Relaxed structures: FeSi

In FeSi, a fraction x of the Fe atoms was replaced by Ru. Every composition used one cell of 8 atoms with 4 of these sites, and the atoms and the lattice relaxed.

FeSi (Pm-3m), relaxed in SOGGA11 (VASP):
{"group": "Pm-3m", "cell": {"a": 2.792}, "sites": [["Fe", "1a", 0, 0, 0], ["Si", "1b", 0.5, 0.5, 0.5]]}

Fe3RuSi4 (Im-3m), relaxed in PBEsol (VASP):
{"group": "Im-3m", "cell": {"a": 5.58}, "sites": [["Fe", "6b", 0, 0, 0.5], ["Ru", "2a", 0, 0, 0], ["Si", "8c", 0.25, 0.25, 0.25]]}

Fe3RuSi4 (Im-3m), relaxed in LDA (Quantum ESPRESSO):
{"group": "Im-3m", "cell": {"a": 5.537}, "sites": [["Fe", "6b", 0, 0, 0.5], ["Ru", "2a", 0, 0, 0], ["Si", "8c", 0.25, 0.25, 0.25]]}

FeRuSi2 (P4/mmm), relaxed in r2SCAN (VASP):
{"group": "P4/mmm", "cell": {"a": 4.007, "c": 2.848}, "sites": [["Fe", "1c", 0.5, 0.5, 0], ["Ru", "1a", 0, 0, 0], ["Si", "2e", 0, 0.5, 0.5]]}

FeRuSi2 (P4/mmm), relaxed in PBEsol (VASP):
{"group": "P4/mmm", "cell": {"a": 4.006, "c": 2.846}, "sites": [["Fe", "1c", 0.5, 0.5, 0], ["Ru", "1a", 0, 0, 0], ["Si", "2e", 0, 0.5, 0.5]]}

FeRuSi2 (P4/mmm), relaxed in SOGGA11 (VASP):
{"group": "P4/mmm", "cell": {"a": 4.06, "c": 2.881}, "sites": [["Fe", "1c", 0.5, 0.5, 0], ["Ru", "1a", 0, 0, 0], ["Si", "2e", 0, 0.5, 0.5]]}

FeRuSi2 (P4/mmm), relaxed in LDA (Quantum ESPRESSO):
{"group": "P4/mmm", "cell": {"a": 3.977, "c": 2.827}, "sites": [["Fe", "1c", 0.5, 0.5, 0], ["Ru", "1a", 0, 0, 0], ["Si", "2e", 0, 0.5, 0.5]]}

FeRu3Si4 (Im-3m), relaxed in PBEsol (VASP):
{"group": "Im-3m", "cell": {"a": 5.753}, "sites": [["Fe", "2a", 0, 0, 0], ["Ru", "6b", 0, 0, 0.5], ["Si", "8c", 0.25, 0.25, 0.25]]}

FeRu3Si4 (Im-3m), relaxed in LDA (Quantum ESPRESSO):
{"group": "Im-3m", "cell": {"a": 5.716}, "sites": [["Fe", "2a", 0, 0, 0], ["Ru", "6b", 0, 0, 0.5], ["Si", "8c", 0.25, 0.25, 0.25]]}

RuSi (Pm-3m), relaxed in SOGGA11 (VASP):
{"group": "Pm-3m", "cell": {"a": 2.93}, "sites": [["Ru", "1a", 0, 0, 0], ["Si", "1b", 0.5, 0.5, 0.5]]}
